Relaxed structures: amorphous Ta73Ga27 oxide

A learned potential made each cell by melting and quenching, and DFT then relaxed it at 0 K.

A cell of the glass, with its volume free (Ga8O67Ta22), relaxed in r2SCAN+rVV10:
97
Lattice="11.2221 0 0 0 11.2221 0 0 0 11.2221" pbc="T T T"
Ta 11.22 2.008 0.003
O 4.395 1.105 0.178
Ta 4.459 5.163 0.454
O 1.749 1.872 0.658
O 7.809 3.622 0.759
O 9.91 1.639 1.215
O 10.152 7.727 1.181
O 2.711 4.926 1.275
O 2.316 7.974 1.43
O 4.884 6.829 1.531
Ta 4.036 8.741 1.471
O 5.446 4.1 1.621
Ta 1.44 6.224 1.589
O 9.702 10.173 1.564
Ta 3.163 1.104 1.687
O 7.426 7.935 1.797
O 3.27 10.472 1.79
O 11.125 5.311 2.035
Ga 8.951 0.579 2.471
Ta 8.991 8.591 2.537
O 7.46 1.701 2.604
Ta 7.131 3.533 2.624
O 4.178 2.144 2.797
O 7.039 5.546 2.978
O 1.809 1.04 3.146
O 4.959 8.801 3.063
O 7.778 10.296 3.075
Ta 6.176 7.158 3.198
Ga 9.978 5.194 3.442
O 8.807 3.826 3.486
O 2.001 6.406 3.507
O 9.683 7.005 3.73
O 10.276 0.813 3.794
O 9.67 9.365 4.295
O 7.381 8.089 4.398
Ta 0.7 0.66 4.531
Ga 4.259 2.841 4.48
O 6.121 3.243 4.453
O 4.877 6.377 4.474
O 0.075 4.577 4.643
O 2.985 4.112 4.929
Ta 3.075 6.338 4.997
Ta 7.565 10.163 5.009
O 1.129 10.169 5.075
O 8.125 0.699 5.247
Ga 7.262 2.273 5.526
O 4.053 1.455 5.616
Ta 9.528 7.924 5.568
O 2.766 8.026 5.642
O 5.804 10.465 5.567
O 1.065 2.062 5.798
Ta 1.165 3.984 5.912
O 9.08 6.063 6.123
O 11.187 8.039 6.33
O 8.395 9.145 6.496
O 2.043 5.648 6.584
O 8.243 3.273 6.786
Ta 1.565 9.207 6.781
Ta 4.646 0.191 6.867
O 3.145 10.326 6.954
O 6.4 1.551 7.069
O 10.975 4.025 7.264
Ta 9.123 4.862 7.518
O 0.523 10.484 7.683
O 4.507 6.142 7.77
O 9.12 0.795 8.23
O 1.98 7.949 8.259
O 5.559 10.377 8.261
O 4.05 1.438 8.412
O 7.581 5.552 8.4
Ta 7.677 1.917 8.467
Ga 10.919 0.557 8.574
Ta 2.812 6.297 8.651
Ga 5.978 6.443 8.805
O 1.942 4.687 8.948
O 10.29 5.733 8.933
O 0.37 2.163 9.182
O 8.883 3.418 9.215
Ga 0.248 4.092 9.179
O 6.589 8.077 9.217
O 6.417 3.289 9.362
O 6.608 0.912 9.742
O 10.243 8.62 9.836
Ta 4.902 2.095 9.889
Ta 6.326 9.778 9.855
O 3.644 6.509 10.316
O 10.876 0.158 10.413
O 4.068 3.69 10.448
Ta 7.741 4.541 10.412
O 6.064 5.559 10.506
Ta 10.327 6.965 10.62
O 7.991 10.114 10.565
O 0.901 6.489 10.926
Ga 9.757 10.038 10.942
O 10.974 3.845 10.957
O 8.678 6.049 10.967
O 5.019 9.391 11.175

A cell of the glass, with its volume free (Ga8O67Ta22), relaxed in r2SCAN+rVV10:
97
Lattice="11.038 0 0 0 11.038 0 0 0 11.038" pbc="T T T"
Ga 1.364 6.41 0.025
O 3.176 6.725 0.041
O 0.43 7.988 0.049
O 10.206 10.733 0.008
O 4.372 1.328 0.055
Ta 4.733 5.781 0.292
O 7.044 2.68 0.436
Ta 3.499 10.817 0.624
O 7.754 7.876 1.036
O 7.463 0.034 1.191
O 9.268 2.212 1.319
O 1.027 2.308 1.298
O 1.119 5.209 1.363
O 1.766 10.078 1.351
O 4.047 4.446 1.545
O 5.838 6.323 1.724
Ta 2.306 3.81 1.777
O 4.436 10.274 2.106
Ta 7.484 1.603 2.226
Ga 10.716 2.012 2.545
O 5.694 1.859 2.632
Ta 7.07 7.342 2.806
O 8.98 6.369 2.905
O 3.02 2.255 2.976
O 7.916 3.443 3.039
Ga 1.008 10.105 3.118
O 0.246 8.425 3.156
O 10.871 0.414 3.314
O 5.698 8.405 3.495
O 8.378 8.686 3.514
O 2.127 4.615 3.629
O 10.525 3.553 3.713
O 8.078 0.696 3.829
Ta 8.859 4.721 3.961
O 2.603 10.13 3.986
Ta 4.475 2.097 4.11
O 6.962 5.872 4.123
Ta 4.418 9.765 4.069
Ta 9.89 7.813 4.2
O 5.195 0.296 4.605
O 5.182 3.705 4.551
O 10.608 5.879 4.667
Ta 0.94 4.447 5.004
Ga 5.471 5.385 5.133
O 3.915 6.278 5.079
O 10.101 9.517 5.315
O 1.497 2.659 5.425
Ta 8.624 0.002 5.503
O 4.175 8.838 5.739
O 8.501 4.385 5.771
O 8.705 7.154 5.775
O 9.95 1.367 5.931
O 1.456 8.474 5.873
O 3.972 1.935 6.064
Ta 2.992 7.43 6.238
O 7.479 9.607 6.168
O 1.643 5.779 6.387
O 7.495 1.124 6.552
O 1.099 0.103 6.71
O 6.192 5.534 6.835
Ta 0.418 1.884 6.873
O 0.033 3.946 6.9
Ta 8.021 5.902 6.917
Ta 0.221 9.452 7.07
O 10.849 7.542 7.576
O 9.522 10.143 7.602
Ta 3.887 1.526 7.822
Ta 0.157 5.715 7.831
Ta 7.674 9.343 8.049
O 3.642 10.782 7.979
O 3.366 7.602 8.052
O 9.335 5.376 8.228
Ga 7.368 1.595 8.272
O 7.771 7.384 8.303
O 2.33 2.382 8.401
O 5.886 9.266 8.42
O 11.026 1.753 8.721
O 5.554 2.024 8.698
Ga 4.113 9.141 8.689
O 0.981 9.567 8.859
O 8.279 2.915 9.118
O 7.65 0.032 9.212
O 1.012 5.62 9.419
O 8.526 8.865 9.94
O 5.176 4.406 10.129
Ta 1.162 2.316 10.219
O 5.963 6.958 10.232
Ta 7.771 7.091 10.385
O 1.846 0.52 10.491
Ga 5.437 2.681 10.549
O 10.634 3.471 10.517
O 3.747 9.462 10.463
Ta 0.695 9.79 10.707
O 2.483 3.516 10.762
Ta 8.794 3.469 10.797
Ga 8.401 10.482 10.833
O 8.414 5.337 10.886

A cell of the glass, with its volume free (Ga9O71Ta23), relaxed in r2SCAN+rVV10:
103
Lattice="11.1908 0 0 0 11.1908 0 0 0 11.1908" pbc="T T T"
O 6.396 7.1 0.179
O 0.54 3.136 0.286
O 2.876 1.973 0.526
O 10.845 5.67 0.564
Ta 1.814 6.659 0.665
Ta 7.549 8.596 0.678
O 1.658 10.727 0.727
Ga 6.853 5.434 0.939
O 2.499 4.832 1.128
Ga 4.797 7.338 1.245
O 5.62 0.806 1.548
Ta 1.908 3.154 1.698
O 3.109 7.676 1.842
O 8.398 5.029 1.916
O 5.245 5.622 1.868
O 5.92 8.504 2.271
O 8.418 8.861 2.317
O 10.612 11.167 2.291
O 0.958 6.641 2.413
Ta 10.373 5.65 2.53
O 3.106 0.362 2.716
O 8.485 2.062 2.741
Ta 1.22 10.796 2.666
O 0.58 4.298 2.842
Ta 4.605 1.408 2.939
O 5.969 3.209 2.884
O 3.452 3.094 3.002
O 0.943 2.035 3.106
Ga 4.613 4.607 3.244
O 1.236 9.045 3.163
Ga 9.186 0.391 3.336
Ta 7.787 3.624 3.378
Ga 2.271 7.494 3.514
O 10.03 7.078 3.587
O 7.497 10.869 3.664
Ta 7.083 9.101 3.782
O 9.704 4.293 3.909
O 3.157 5.751 3.981
O 6.968 5.398 4.131
Ta 0.081 3.151 4.476
O 1.37 0.019 4.575
O 5.136 0.747 4.573
O 9.929 10.226 4.715
O 9.963 1.557 4.78
O 8.132 8.224 5.021
Ga 10.005 8.326 5.038
O 3.034 8.137 5.068
O 4.793 4.3 5.15
O 7.611 3.249 5.297
O 1.14 4.543 5.342
O 5.669 9.349 5.264
Ta 2.98 4.811 5.724
Ta 0.014 0.06 5.791
Ta 6.534 5.167 5.935
O 0.895 2.076 5.99
O 5.696 6.828 6.146
O 10.501 6.788 6.149
O 7.484 0.605 6.226
Ta 4.369 8.253 6.292
O 0.221 9.271 6.311
Ta 5.657 0.036 6.401
O 10.023 3.689 6.366
Ta 8.708 2.014 6.532
O 3.255 6.185 6.921
O 3.881 10.052 6.883
O 2.903 3.344 7.024
O 8.122 5.615 7.006
O 4.952 1.617 7.051
Ta 9.938 5.426 7.172
O 1.31 0.048 7.346
O 10.086 0.965 7.264
O 5.855 4.125 7.44
Ta 1.429 2.01 7.908
O 8.01 2.682 8.115
Ta 1.017 9.346 8.093
O 6.013 10.437 8.1
O 1.681 7.61 8.239
Ta 4.605 3.031 8.336
O 4.339 7.988 8.363
O 0.503 3.588 8.532
Ga 4.367 9.89 8.835
O 3.085 1.815 8.92
O 10.326 6.018 8.995
Ta 3.133 6.445 9.011
O 10.629 9.182 8.982
O 3.932 4.744 9.096
O 2.454 10.027 9.28
O 0.891 1.109 9.595
O 5.699 2.218 9.653
Ta 7.656 2.896 9.992
O 1.601 5.639 10.009
Ga 10.463 7.658 10.028
O 9.396 3.702 10.182
Ta 11.136 4.38 10.249
O 4.383 11.028 10.366
Ta 2.43 0.479 10.535
O 6.774 4.339 10.74
O 3.589 7.069 10.774
O 8.929 7.824 10.928
Ga 6.045 0.502 10.986
O 7.743 1.391 10.993
O 0.766 7.951 11.036
O 6.885 10.026 10.986

A cell of the glass, with its volume free (Ga8O67Ta22), relaxed in r2SCAN+rVV10:
97
Lattice="10.8946 0 0 0 10.8946 0 0 0 10.8946" pbc="T T T"
O 6.921 2.4 0.048
O 4.667 0.492 0.162
Ta 9.557 6.538 0.152
Ta 3.142 1.624 0.291
O 2.855 5.97 0.417
Ta 6.503 8.592 0.643
O 10.101 10.748 0.616
O 10.046 2.892 0.888
Ta 0.616 4.025 0.929
O 7.222 10.393 0.857
O 4.28 3.208 1.093
Ga 8.18 3.252 1.139
O 4.75 8.11 1.055
O 5.08 5.43 1.248
O 10.535 5.67 1.648
O 9.314 7.846 1.56
O 2.445 1.476 1.999
Ta 3.86 6.746 2.205
Ta 9.586 0.529 2.287
O 8.239 1.736 2.347
O 7.125 4.215 2.375
O 1.52 4.087 2.514
Ta 5.354 3.839 2.63
O 2.106 7.161 2.576
O 6.995 8.372 2.576
O 5.495 1.908 2.684
O 0.059 1.465 3.127
Ga 0.458 6.559 3.084
O 3.855 5.062 3.339
Ta 8.825 8.047 3.422
O 9.223 9.999 3.5
O 1.424 10.061 3.517
O 4.682 7.66 3.678
Ta 1.884 1.038 3.756
O 9.173 6.205 3.807
O 3.736 0.383 3.998
O 10.771 8.068 4.018
O 6.41 10.587 4.167
Ga 2.25 4.395 4.284
Ta 5.343 1.227 4.449
O 0.628 5.394 4.487
Ta 6.004 8.761 4.5
O 5.391 3.344 4.604
O 2.194 2.627 4.767
O 7.623 8.015 4.996
Ta 0.692 9.465 5.182
O 8.027 4.362 5.282
Ta 9.809 5.113 5.422
O 0.821 0.489 5.565
O 2.79 5.248 5.906
O 6.904 1.895 6.027
O 2.191 8.839 5.984
O 5.208 9.06 6.134
O 4.436 1.196 6.193
O 10.617 3.62 6.193
Ta 6.462 3.911 6.199
O 5.61 5.6 6.212
O 10.222 8.945 6.472
Ga 0.39 1.969 6.656
O 9.719 6.449 6.657
O 7.528 10.061 7.01
Ga 3.667 8.995 7.076
O 9.596 1.308 7.194
Ta 3.951 5.497 7.236
O 4.663 3.52 7.302
Ta 7.793 0.912 7.461
O 2.017 2.068 7.602
O 3.882 7.303 7.727
Ta 3.824 1.728 7.838
O 7.424 4.108 7.933
O 1.088 7.049 7.999
Ta 10.248 7.832 8.018
O 6.883 7.002 8.121
O 3.37 10.508 8.143
Ga 7.119 8.791 8.302
O 5.997 1.108 8.507
O 0.282 9.778 8.713
O 2.913 5.183 8.963
O 9.222 6.327 9.031
O 8.868 8.852 9.054
Ta 7.378 5.536 9.172
Ga 1.998 9.983 9.332
O 8.284 0.58 9.384
O 4.048 2.647 9.606
O 5.496 5.143 9.567
O 6.146 9.408 9.74
Ta 1.736 6.707 9.77
Ga 9.762 10.365 9.78
O 2.526 8.374 10.029
O 1.896 0.614 10.287
O 0.365 5.307 10.317
O 0.014 7.696 10.257
Ta 6.463 0.71 10.401
Ta 4.017 4.535 10.581
O 2.105 3.362 10.823
O 8.396 4.844 10.812
O 7.483 7.141 10.82

A cell of the glass, with its volume free (Ga8O67Ta22), relaxed in r2SCAN+rVV10:
97
Lattice="10.7422 0 0 0 10.7422 0 0 0 10.7422" pbc="T T T"
O 10.438 3.768 0.136
O 2.047 6.628 0.19
O 3.803 8.61 0.298
O 10.218 6.558 0.444
O 9.501 9.238 0.616
O 5.239 6.809 0.937
Ta 6.205 5.031 1.016
O 9.12 1.453 1.065
O 5.81 0.63 1.303
Ta 0.387 8.055 1.362
O 5.762 3.204 1.568
Ta 3.383 6.991 1.639
O 7.81 7.211 1.714
O 0.803 0.267 1.858
O 3.572 5.079 2.001
O 8.036 4.623 2.116
O 2.17 8.604 2.115
Ta 9.532 10.685 2.079
O 3.497 1.287 2.511
O 1.128 6.394 2.521
Ta 5.331 1.819 2.732
Ta 2.37 10.47 2.733
O 7.755 10.253 2.796
O 10.39 8.921 2.887
O 5.929 5.503 3.002
Ta 7.776 6.347 3.331
O 4.149 9.668 3.445
O 7.41 2.056 3.501
Ga 8.487 3.512 3.516
O 3.718 7.026 3.53
O 10.324 3.821 3.655
O 9.701 0.626 3.917
Ta 4.155 5.18 3.886
O 9.62 6.487 3.896
Ta 0.418 5.432 3.993
O 4.553 3.18 4.108
O 1.723 10.297 4.431
Ta 7.7 0.306 4.541
O 5.634 0.885 4.511
O 2.313 4.765 4.628
O 7.023 7.495 4.576
O 7.792 4.793 4.8
Ga 10.682 9.948 5.058
O 8.793 9.487 5.163
Ta 4.503 9.746 5.242
O 5.069 5.531 5.545
O 6.382 9.706 5.61
Ga 4.847 2.309 5.771
O 0.469 5.743 5.979
O 3.965 8.225 6.093
O 8.231 1.322 6.176
O 0.061 8.433 6.245
O 3.93 0.517 6.325
O 6.399 3.202 6.251
Ta 7.703 8.288 6.283
O 0.261 0.427 6.422
Ga 1.836 4.501 6.494
Ta 6.939 5.213 6.537
O 8.683 6.656 6.644
O 0.908 3.046 6.951
Ga 4.434 6.698 7.112
O 6.324 7.121 7.087
O 3.824 2.731 7.312
Ta 10.569 7.029 7.398
O 3.123 5.328 7.475
Ta 7.581 2.365 7.615
O 8.126 4.236 7.61
O 8.015 9.49 7.696
Ta 0.369 1.479 7.855
O 6.042 1.31 8.002
O 5.558 4.891 7.976
Ta 3.781 0.834 8.304
O 1.521 7.352 8.271
O 2.846 9.837 8.303
O 9.424 2.211 8.587
O 10.669 5.334 8.583
O 2.025 1.382 8.804
Ta 4.054 4.07 8.873
O 4.256 7.42 8.879
O 9.565 7.74 8.973
O 10.339 10.629 8.96
Ta 2.548 8.41 9.439
Ta 8.915 9.571 9.393
O 4.924 10.501 9.523
O 4.403 2.228 9.694
O 2.279 4.239 9.667
O 7.263 2.687 9.791
O 7.644 0.129 10.001
O 7.225 8.246 9.99
Ta 6.079 1.131 10.238
Ta 0.713 5.156 10.21
Ga 5.443 8.069 10.208
Ga 9.055 2.66 10.425
O 4.878 4.657 10.427
O 7.466 5.386 10.422
O 1.126 8.977 10.566
Ga 8.412 6.936 10.664

A cell of the glass, with its volume free (Ga8O67Ta22), relaxed in r2SCAN+rVV10:
97
Lattice="11.0284 0 0 0 11.0284 0 0 0 11.0284" pbc="T T T"
O 3.422 5.123 0.072
O 8.634 6.591 0.065
O 6.033 5.449 0.213
Ta 3.046 2.049 0.409
O 1.985 9.35 0.368
Ta 0.365 10.62 0.442
O 7.285 2.999 0.53
Ga 5.595 3.661 0.571
Ta 9.61 8 0.838
O 1.863 0.713 0.929
Ta 4.399 6.515 1.033
O 8.012 9.11 1.095
Ta 8.363 1.682 1.228
Ga 0.003 2.876 1.199
O 0.262 7.084 1.17
O 10.345 1.05 1.371
Ta 6.235 9.623 1.351
O 4.387 2.697 1.607
O 1.735 3.186 1.646
O 5.644 7.878 1.648
O 10.882 9.494 1.948
O 7.17 0.368 1.995
O 2.957 7.219 1.988
O 4.541 10.555 2.003
O 9.543 3.181 2.292
Ta 1.363 8.161 2.33
O 4.918 5.37 2.645
O 9.34 7.601 2.812
O 2.207 9.7 3.199
O 7.526 2.284 3.303
O 2.667 1.404 3.467
Ga 2.332 3.182 3.452
Ta 3.596 10.871 3.61
O 6.425 9.783 3.711
O 7.574 4.928 3.786
O 2.145 4.968 3.837
O 1.191 7.374 4.025
Ta 6.742 0.635 4.059
Ta 8.867 3.357 4.142
Ta 8.639 6.545 4.115
O 10.071 4.932 4.206
O 6.842 7.223 4.219
O 5.059 1.162 4.284
Ta 5.564 5.596 4.403
O 4.391 7.338 4.563
O 9.857 1.921 4.914
O 1.169 2.845 5.012
Ga 0.69 4.625 5.023
Ga 5.643 8.651 4.998
O 5.65 3.86 5.234
Ta 2.524 6.691 5.293
O 4.083 9.962 5.329
O 7.489 0.863 5.732
O 3.938 5.345 5.7
O 9.111 6.811 5.874
O 1.513 11.023 6.013
O 8.402 3.765 6.123
Ta 0.227 1.427 6.197
O 1.256 5.753 6.311
O 6.421 5.918 6.41
O 2.48 8.167 6.442
O 6.444 8.995 6.621
Ga 7.638 2.236 6.948
Ga 8.198 5.532 6.88
Ta 2.814 9.978 6.991
Ta 5.16 4.497 7.108
O 10.13 0.251 7.161
O 5.905 2.612 7.424
O 3.536 0.715 7.46
O 0.322 2.633 7.583
O 3.647 3.324 7.868
O 4.001 5.771 8.223
O 4.374 9.312 8.284
O 8.581 1.936 8.448
Ta 6.381 9.391 8.407
O 6.049 0.324 8.534
Ta 4.674 1.602 8.597
O 8.757 5.638 8.586
O 6.332 4.727 8.683
O 8.226 9.819 8.658
O 2.067 9.741 8.754
Ta 9.315 0.308 8.962
O 1.245 5.012 9.01
O 6.631 7.595 9.179
Ga 0.319 3.406 9.252
Ta 3.014 4.611 9.288
O 11.021 0.541 9.815
Ta 7.322 5.994 9.767
O 2.05 2.807 10.005
O 4.583 2.94 10.135
Ta 3.46 9.502 10.104
O 3.772 0.532 10.208
O 10.256 9.233 10.55
O 3.933 7.736 10.584
O 5.596 9.722 10.598
O 8.433 0.652 10.714
O 10.251 3.298 10.657
